Relaxed structures: Ca2Pd2Zn

Shear strain was applied to Ca2Pd2Zn between [010] and [100]. The strain is the decrease of the right angle between them, in hundredths of a radian. Indices refer to the conventional cell of the ordered crystal (Immm). Only the atoms relaxed in the strained cells.

Ca2Pd2Zn (Immm), relaxed in PBEsol (our DFT code):
{"group": "Immm", "cell": {"a": 4.223, "b": 5.659, "c": 8.657}, "sites": [["Ca", "4i", 0, 0, 0.3015], ["Pd", "4g", 0, 0.2562, 0], ["Zn", "2b", 0, 0.5, 0.5]]}

Ca2Pd2Zn (Immm), relaxed in r2SCAN+D3(BJ) (our DFT code):
{"group": "Immm", "cell": {"a": 4.224, "b": 5.691, "c": 8.623}, "sites": [["Ca", "4i", 0, 0, 0.3014], ["Pd", "4g", 0, 0.2558, 0], ["Zn", "2b", 0, 0.5, 0.5]]}

Ca2Pd2Zn (Immm), relaxed in HSE12 (our DFT code):
{"group": "Immm", "cell": {"a": 4.238, "b": 5.831, "c": 8.821}, "sites": [["Ca", "4i", 0, 0, 0.3015], ["Pd", "4g", 0, 0.2556, 0], ["Zn", "2b", 0, 0.5, 0.5]]}

Ca2Pd2Zn (Immm), relaxed in HSE06 (our DFT code):
{"group": "Immm", "cell": {"a": 4.247, "b": 5.814, "c": 8.819}, "sites": [["Ca", "4i", 0, 0, 0.3015], ["Pd", "4g", 0, 0.2558, 0], ["Zn", "2b", 0, 0.5, 0.5]]}

Ca2Pd2Zn (Immm), relaxed in BLYP (SIESTA):
{"group": "Immm", "cell": {"a": 4.355, "b": 5.86, "c": 8.808}, "sites": [["Ca", "4i", 0, 0, 0.3009], ["Pd", "4g", 0, 0.2599, 0], ["Zn", "2b", 0, 0.5, 0.5]]}

Ca2Pd2Zn (Immm), +1.8% shear strain between [010] and [100], relaxed in r2SCAN (our DFT code):
{"group": "C2/m", "cell": {"a": 7.068, "b": 8.724, "c": 4.247, "beta": 125.89}, "sites": [["Ca", "4g", 0, 0.3019, 0], ["Pd", "4i", 0.2448, 0.5, 0.747], ["Zn", "2c", 0, 0, 0.5]]}

Ca2Pd2Zn (Immm), +1.8% shear strain between [010] and [100], relaxed in PBEsol (our DFT code):
{"group": "C2/m", "cell": {"a": 7.001, "b": 8.657, "c": 4.223, "beta": 126.07}, "sites": [["Ca", "4g", 0, 0.3014, 0], ["Pd", "4i", 0.2437, 0.5, 0.7461], ["Zn", "2c", 0, 0, 0.5]]}

Ca2Pd2Zn (Immm), +1.8% shear strain between [010] and [100], relaxed in r2SCAN+D3(BJ) (our DFT code):
{"group": "C2/m", "cell": {"a": 7.026, "b": 8.624, "c": 4.224, "beta": 125.92}, "sites": [["Ca", "4g", 0, 0.3014, 0], ["Pd", "4i", 0.2441, 0.5, 0.7463], ["Zn", "2c", 0, 0, 0.5]]}

Ca2Pd2Zn (Immm), +1.8% shear strain between [010] and [100], relaxed in HSE12 (our DFT code):
{"group": "C2/m", "cell": {"a": 7.146, "b": 8.822, "c": 4.239, "beta": 125.35}, "sites": [["Ca", "4g", 0, 0.3015, 0], ["Pd", "4i", 0.2444, 0.5, 0.7467], ["Zn", "2c", 0, 0, 0.5]]}

Ca2Pd2Zn (Immm), +1.8% shear strain between [010] and [100], relaxed in HSE06 (our DFT code):
{"group": "C2/m", "cell": {"a": 7.138, "b": 8.819, "c": 4.248, "beta": 125.49}, "sites": [["Ca", "4g", 0, 0.3014, 0], ["Pd", "4i", 0.2442, 0.5, 0.7464], ["Zn", "2c", 0, 0, 0.5]]}

Ca2Pd2Zn (Immm), +1.8% shear strain between [010] and [100], relaxed in BLYP (SIESTA):
{"group": "C2/m", "cell": {"a": 7.24, "b": 8.808, "c": 4.355, "beta": 125.94}, "sites": [["Ca", "4g", 0, 0.3009, 0], ["Pd", "4i", 0.2398, 0.5, 0.7419], ["Zn", "2c", 0, 0, 0.5]]}

Ca2Pd2Zn (Immm), +3.6% shear strain between [010] and [100], relaxed in r2SCAN (our DFT code):
{"group": "C2/m", "cell": {"a": 7.006, "b": 8.724, "c": 4.247, "beta": 125.22}, "sites": [["Ca", "4g", 0, 0.3018, 0], ["Pd", "4i", 0.2447, 0.5, 0.749], ["Zn", "2c", 0, 0, 0.5]]}

Ca2Pd2Zn (Immm), +3.6% shear strain between [010] and [100], relaxed in PBEsol (our DFT code):
{"group": "C2/m", "cell": {"a": 6.94, "b": 8.657, "c": 4.224, "beta": 125.4}, "sites": [["Ca", "4g", 0, 0.3014, 0], ["Pd", "4i", 0.2436, 0.5, 0.7483], ["Zn", "2c", 0, 0, 0.5]]}

Ca2Pd2Zn (Immm), +3.6% shear strain between [010] and [100], relaxed in r2SCAN+D3(BJ) (our DFT code):
{"group": "C2/m", "cell": {"a": 6.965, "b": 8.624, "c": 4.225, "beta": 125.25}, "sites": [["Ca", "4g", 0, 0.3013, 0], ["Pd", "4i", 0.244, 0.5, 0.7483], ["Zn", "2c", 0, 0, 0.5]]}

Ca2Pd2Zn (Immm), +3.6% shear strain between [010] and [100], relaxed in HSE12 (our DFT code):
{"group": "C2/m", "cell": {"a": 7.084, "b": 8.822, "c": 4.24, "beta": 124.67}, "sites": [["Ca", "4g", 0, 0.3014, 0], ["Pd", "4i", 0.2442, 0.5, 0.7488], ["Zn", "2c", 0, 0, 0.5]]}

Ca2Pd2Zn (Immm), +3.6% shear strain between [010] and [100], relaxed in HSE06 (our DFT code):
{"group": "C2/m", "cell": {"a": 7.076, "b": 8.819, "c": 4.249, "beta": 124.81}, "sites": [["Ca", "4g", 0, 0.3014, 0], ["Pd", "4i", 0.244, 0.5, 0.7486], ["Zn", "2c", 0, 0, 0.5]]}

Ca2Pd2Zn (Immm), +3.6% shear strain between [010] and [100], relaxed in BLYP (SIESTA):
{"group": "C2/m", "cell": {"a": 7.177, "b": 8.808, "c": 4.355, "beta": 125.27}, "sites": [["Ca", "4g", 0, 0.3008, 0], ["Pd", "4i", 0.2395, 0.5, 0.7434], ["Zn", "2c", 0, 0, 0.5]]}

Ca2Pd2Zn (Immm), +5.4% shear strain between [010] and [100], relaxed in r2SCAN (our DFT code):
{"group": "C2/m", "cell": {"a": 6.945, "b": 8.724, "c": 4.248, "beta": 124.55}, "sites": [["Ca", "4g", 0, 0.3017, 0], ["Pd", "4i", 0.2446, 0.5, 0.751], ["Zn", "2c", 0, 0, 0.5]]}

Ca2Pd2Zn (Immm), +5.4% shear strain between [010] and [100], relaxed in PBEsol (our DFT code):
{"group": "C2/m", "cell": {"a": 6.879, "b": 8.657, "c": 4.224, "beta": 124.73}, "sites": [["Ca", "4g", 0, 0.3013, 0], ["Pd", "4i", 0.2435, 0.5, 0.7505], ["Zn", "2c", 0, 0, 0.5]]}

Ca2Pd2Zn (Immm), +5.4% shear strain between [010] and [100], relaxed in r2SCAN+D3(BJ) (our DFT code):
{"group": "C2/m", "cell": {"a": 6.905, "b": 8.624, "c": 4.226, "beta": 124.58}, "sites": [["Ca", "4g", 0, 0.3012, 0], ["Pd", "4i", 0.2438, 0.5, 0.7503], ["Zn", "2c", 0, 0, 0.5]]}

Ca2Pd2Zn (Immm), +5.4% shear strain between [010] and [100], relaxed in HSE12 (our DFT code):
{"group": "C2/m", "cell": {"a": 7.022, "b": 8.822, "c": 4.24, "beta": 123.99}, "sites": [["Ca", "4g", 0, 0.3013, 0], ["Pd", "4i", 0.2441, 0.5, 0.7509], ["Zn", "2c", 0, 0, 0.5]]}

Ca2Pd2Zn (Immm), +5.4% shear strain between [010] and [100], relaxed in HSE06 (our DFT code):
{"group": "C2/m", "cell": {"a": 7.015, "b": 8.819, "c": 4.25, "beta": 124.13}, "sites": [["Ca", "4g", 0, 0.3013, 0], ["Pd", "4i", 0.2438, 0.5, 0.7506], ["Zn", "2c", 0, 0, 0.5]]}

Ca2Pd2Zn (Immm), +5.4% shear strain between [010] and [100], relaxed in BLYP (SIESTA):
{"group": "C2/m", "cell": {"a": 7.114, "b": 8.808, "c": 4.356, "beta": 124.6}, "sites": [["Ca", "4g", 0, 0.3006, 0], ["Pd", "4i", 0.2394, 0.5, 0.7448], ["Zn", "2c", 0, 0, 0.5]]}
